Relaxed surfaces of Cu2Si3O7 (P21/m)

Miller indices refer to the conventional cell with roughly a = 6.7 Å, b = 20.6 Å, c = 5.1 Å, beta = 90.3°. A slab's termination, or an adsorbate's site, needn't be the most stable one. Unless it was free, the lattice is the bulk crystal's, which may come from another functional.

A (011) slab (24 Cu, 84 O and 36 Si atoms), relaxed in r2SCAN+rVV10+U with the first 54 atoms held:
144
Lattice="6.6769 0 0 0.0212 21.0299 0 0 0 28.9357" pbc="T T F"
Si 3.106 5.818 11.538
O 0.273 2.907 11.791
O 4.578 9.322 11.956
O 2.035 6.892 12.094
O 6.34 13.307 12.259
O 4.379 5.721 12.53
Si 3.508 10.396 12.512
O 4.154 11.874 12.628
Cu 5.876 17.328 12.56
O 5.98 19.713 12.678
Si 4.877 20.901 12.668
O 2.234 16.142 12.912
Cu 6.039 8.962 13.052
O 5.511 1.224 13.243
Si 5.051 13.072 13.211
Si 6.426 2.541 13.275
O 4.154 14.404 13.251
Cu 0.737 6.608 13.392
O 3.604 20.512 13.579
Si 3.508 15.766 13.835
O 4.578 16.976 13.842
O 5.511 3.723 13.859
Si 4.855 5.188 13.979
O 3.01 9.901 13.97
Cu 0.575 19.254 13.956
O 1.028 2.305 14.236
O 0.634 8.774 14.397
O 5.959 6.235 14.539
O 5.564 12.705 14.7
O 3.583 5.109 14.966
Si 1.737 9.822 14.957
Cu 6.039 16.786 14.98
O 1.081 11.287 15.077
O 2.035 19.064 15.094
Si 3.106 20.273 15.101
O 3.01 15.528 15.356
Cu 5.855 8.402 15.543
O 2.438 0.606 15.685
Si 1.541 1.938 15.725
Si 0.166 12.468 15.66
O 1.081 13.786 15.693
Cu 0.554 6.048 15.884
O 4.379 19.898 16.024
O 2.438 3.135 16.308
Si 1.737 15.139 16.267
O 0.634 16.327 16.258
Si 3.085 4.613 16.424
O 2.213 9.289 16.406
Cu 0.737 18.712 16.375
O 0.252 1.703 16.677
O 4.557 8.118 16.841
O 2.014 5.688 16.98
O 6.319 12.103 17.144
Si 3.486 9.192 17.397
O 6.475 15.172 7.557
O 4.586 13.329 7.686
O 3.98 7.277 7.763
O 4.829 10.578 7.939
Cu 0.832 16.598 7.964
O 2.168 17.832 8.238
Cu 2.874 8.643 8.415
Si 4.297 11.965 8.391
Si 5.199 14.761 8.36
O 3.97 15.798 8.389
O 5.25 4.881 8.533
Cu 6.497 10.004 8.483
Cu 0.978 19.264 8.726
O 3.773 0.396 8.795
Si 4.716 6.489 8.898
O 1.615 9.957 9.02
Si 3.479 17.257 9.011
O 4.633 18.354 9.035
Si 6.036 3.67 9.109
O 6.621 20.913 9.057
O 5.395 2.267 9.316
Si 5.273 0.578 9.4
O 0.889 3.793 9.481
O 6.073 7.191 9.464
O 3.233 11.995 9.563
O 5.571 14.16 9.883
Cu 6.087 17.768 9.941
O 3.652 6.159 10.088
Si 1.909 11.158 10.065
O 0.706 12.239 10.131
Si 2.943 0.313 10.2
Cu 5.371 8.684 10.414
O 2.318 1.778 10.547
O 3.062 16.79 10.543
O 2.275 20.024 10.586
Cu 0.656 7.13 10.827
Si 0.162 13.664 10.754
O 1.359 14.735 10.834
Si 1.574 3.155 10.866
O 4.511 0.323 11.045
Si 1.811 16.225 11.35
O 0.572 17.258 11.304
Cu 0.713 19.668 11.448
O 2.523 4.276 11.476
O 2.224 10.532 11.529
O 4.369 4.477 17.407
O 4.069 10.734 17.46
Cu 5.901 16.371 17.487
O 6.041 18.782 17.632
Si 4.803 19.815 17.586
O 2.081 14.687 17.891
O 5.233 0.275 18.102
Cu 5.936 7.88 18.108
Si 5.018 11.855 18.07
Si 6.43 1.346 18.182
O 4.339 16.016 18.35
O 4.274 13.232 18.389
O 3.551 19.25 18.393
Cu 1.221 6.326 18.522
Si 3.649 14.697 18.735
O 5.886 2.771 18.805
O 2.94 8.851 18.848
Si 4.683 3.852 18.871
Cu 0.526 18.272 18.994
O 1.022 0.85 19.053
O 3.359 3.015 19.373
O 0.519 7.819 19.472
O 5.703 11.217 19.455
Si 1.319 14.432 19.536
O 1.197 12.743 19.62
Si 0.556 11.34 19.827
O 4.977 5.053 19.916
O 6.669 15.127 19.879
O 1.98 17.685 19.901
Si 3.134 18.783 19.925
Si 1.876 8.521 20.037
O 2.819 14.614 20.141
Cu 5.636 16.776 20.21
O 1.342 10.129 20.403
Si 2.295 3.045 20.544
Cu 0.095 5.006 20.453
Cu 3.719 6.367 20.521
O 2.644 20.242 20.546
Si 1.393 0.249 20.576
O 4.446 18.207 20.698
O 1.763 4.432 20.996
Cu 5.782 19.442 20.972
O 2.006 1.681 21.25
O 2.612 7.733 21.173
O 0.138 20.868 21.379

A (011) slab (40 Cu, 140 O and 60 Si atoms), relaxed in r2SCAN+rVV10+U with the first 56 atoms held:
240
Lattice="6.6769 0 0 0.0212 21.0299 0 0 0 38.7072" pbc="T T F"
Si 3.085 4.613 16.424
O 2.213 9.289 16.406
O 0.252 1.703 16.677
O 4.557 8.118 16.841
O 2.014 5.688 16.98
O 6.319 12.103 17.144
O 4.358 4.517 17.416
Si 3.486 9.192 17.397
Cu 5.855 16.124 17.446
O 4.133 10.67 17.513
O 5.959 18.509 17.564
Si 4.855 19.697 17.554
O 2.213 14.938 17.798
Cu 6.017 7.758 17.938
O 5.49 0.02 18.129
Si 5.03 11.868 18.097
O 4.133 13.2 18.137
Si 6.405 1.337 18.161
Cu 0.716 5.404 18.278
O 3.583 19.308 18.465
O 5.49 2.519 18.744
Si 3.486 14.562 18.721
O 4.557 15.772 18.728
Cu 0.554 18.05 18.841
Si 4.834 3.984 18.864
O 2.988 8.697 18.856
O 1.007 1.101 19.122
O 0.612 7.57 19.282
O 5.937 5.031 19.425
O 5.543 11.501 19.586
Si 1.716 8.618 19.843
O 3.561 3.905 19.852
Cu 6.017 15.582 19.866
O 1.06 10.083 19.963
O 2.014 17.86 19.979
Si 3.085 19.069 19.986
O 2.988 14.324 20.242
Cu 5.834 7.198 20.429
Si 0.145 11.264 20.546
Si 1.52 0.734 20.611
O 1.06 12.582 20.578
O 2.438 20.432 20.571
Cu 0.532 4.844 20.769
O 4.358 18.694 20.909
O 0.612 15.123 21.144
O 2.417 1.931 21.194
Si 1.716 13.935 21.153
Si 3.063 3.409 21.31
O 2.192 8.085 21.292
Cu 0.716 17.508 21.261
O 0.231 0.499 21.563
O 4.536 6.914 21.727
O 1.993 4.484 21.866
O 6.298 10.899 22.03
O 4.337 3.313 22.301
Si 3.465 7.988 22.283
O 6.344 15.128 7.591
O 4.7 10.444 7.834
O 4.54 13.218 7.755
O 3.594 6.97 8.006
Cu 0.733 16.515 8.042
O 5.455 4.859 8.318
Si 4.187 11.815 8.345
Si 5.099 14.673 8.422
O 2.067 17.738 8.382
Cu 6.312 9.874 8.536
O 3.833 15.67 8.472
Cu 2.534 8.333 8.676
Cu 0.908 19.197 8.841
O 3.765 0.327 8.902
Si 4.596 6.223 8.95
Si 6.078 3.653 9.092
Si 3.388 17.132 9.121
O 4.565 18.204 9.119
O 1.399 9.77 9.174
O 6.596 20.862 9.19
O 5.403 2.257 9.258
Si 5.262 0.585 9.484
O 5.785 7.161 9.549
O 3.092 11.827 9.485
O 0.871 3.773 9.663
O 5.502 14.132 9.949
Cu 6.032 17.621 10.007
O 3.824 5.377 10.119
Si 1.776 11.051 10.088
O 0.59 12.151 10.097
Si 2.944 0.232 10.315
O 2.199 1.646 10.598
Cu 0.652 6.992 10.562
Cu 5.184 8.586 10.6
O 2.99 16.665 10.663
Si 0.078 13.553 10.785
O 2.342 19.927 10.763
O 1.307 14.586 10.922
Si 1.479 3.002 11.022
O 4.529 0.42 11.139
O 0.485 17.083 11.399
Cu 0.667 19.547 11.421
Si 1.742 16.07 11.46
Si 3.135 5.474 11.57
O 2.152 10.551 11.582
O 2.054 6.655 11.742
O 2.46 3.998 11.792
O 0.133 2.745 11.871
O 4.71 9.796 11.913
O 6.244 13.126 12.263
O 4.361 5.658 12.592
Si 3.446 10.572 12.561
Cu 5.726 17.175 12.565
O 5.859 19.626 12.607
Si 4.908 20.89 12.734
O 3.841 12.109 12.825
Cu 6.091 9.239 13.025
O 2.158 15.962 13.031
Cu 0.745 6.714 13.135
Si 5.002 13.13 13.286
Si 6.399 2.48 13.426
O 4.375 14.593 13.369
O 5.562 1.119 13.473
O 3.555 20.579 13.538
Si 3.496 15.837 13.917
O 4.442 17.15 13.926
Cu 0.518 19.105 13.87
O 5.491 3.681 13.96
Si 4.904 5.187 14.031
O 3.019 9.858 13.956
O 1.079 2.335 14.269
O 6.063 6.24 14.433
O 0.637 8.767 14.352
O 5.548 12.655 14.733
O 3.627 5.163 15.007
Si 1.742 9.81 14.95
Cu 5.987 16.881 14.985
O 1.999 19.073 15.038
O 1.087 11.272 15.076
Si 3.088 20.256 15.075
O 3.039 15.534 15.439
Cu 5.846 8.378 15.508
O 2.442 0.589 15.699
Si 0.173 12.462 15.663
O 1.088 13.777 15.689
Si 1.568 1.924 15.76
Cu 0.615 6.087 15.821
O 4.361 19.891 16.013
O 0.606 16.314 16.232
O 2.466 3.128 16.32
Si 1.723 15.141 16.274
Cu 0.719 18.708 16.34
O 4.084 9.474 22.387
Cu 5.852 14.923 22.367
Si 4.848 18.491 22.433
O 5.965 17.317 22.475
O 2.21 13.741 22.694
Cu 5.935 6.515 22.887
Si 4.982 10.678 22.947
Si 6.377 0.14 23.045
O 4.108 12.012 23.008
O 5.483 19.855 23.019
Cu 0.704 4.224 23.2
O 3.532 18.097 23.268
O 5.463 1.329 23.631
Si 3.483 13.376 23.632
O 2.923 7.439 23.7
O 4.572 14.558 23.669
Cu 0.584 16.751 23.722
Si 4.808 2.791 23.757
O 1.023 20.977 23.974
O 0.487 6.362 24.274
O 5.912 3.835 24.355
O 5.471 10.267 24.439
Si 1.646 7.415 24.676
O 1.059 8.921 24.748
O 3.531 2.744 24.751
Cu 6.053 14.527 24.837
O 2.129 16.481 24.782
Si 3.075 17.795 24.79
O 0.987 11.483 25.234
O 3.016 13.053 25.17
Si 0.151 10.122 25.282
O 2.196 19.038 25.338
Si 1.568 20.502 25.421
Cu 5.805 5.887 25.572
Cu 0.459 3.363 25.682
O 4.413 17.669 25.676
O 2.709 0.493 25.882
Si 1.663 12.742 25.973
Si 3.104 2.03 26.146
O 2.189 6.944 26.115
O 0.712 14.005 26.1
Cu 0.845 16.457 26.142
O 0.327 20.506 26.444
O 1.84 2.806 26.795
O 6.416 9.857 26.836
O 4.09 8.603 26.915
O 4.496 5.946 26.965
O 4.398 2.05 27.125
Si 3.414 7.128 27.137
Si 4.829 17.562 27.247
Cu 5.904 14.085 27.286
O 6.086 16.549 27.309
O 2.021 12.182 27.569
Si 5.071 9.6 27.685
O 5.264 19.046 27.785
O 4.229 13.705 27.944
Si 6.493 20.079 27.922
O 3.581 16.967 28.044
Cu 1.366 4.016 28.107
Cu 5.897 5.61 28.145
O 4.351 10.956 28.109
Si 3.606 12.37 28.393
O 5.96 0.451 28.611
Si 4.774 1.551 28.619
O 2.726 7.225 28.588
Cu 0.539 16.01 28.7
O 1.069 19.5 28.758
O 5.679 8.829 29.044
O 3.458 0.775 29.222
O 0.765 5.441 29.159
Si 1.287 12.017 29.223
O 1.147 10.345 29.449
O 5.151 2.832 29.533
O 6.652 12.769 29.517
Si 0.472 8.949 29.615
O 2.006 15.428 29.588
Si 3.183 16.499 29.586
Si 1.954 6.379 29.757
O 2.785 12.275 29.805
Cu 5.663 14.435 29.866
Cu 4.016 4.269 30.032
Cu 0.238 2.728 30.171
O 2.738 17.962 30.235
O 4.504 15.894 30.325
Si 1.472 18.958 30.286
Si 2.363 0.786 30.362
O 1.095 7.743 30.389
O 2.956 5.631 30.701
Cu 5.838 17.117 30.665
O 1.85 2.158 30.873
O 2.031 20.414 30.953
O 0.227 18.503 31.116
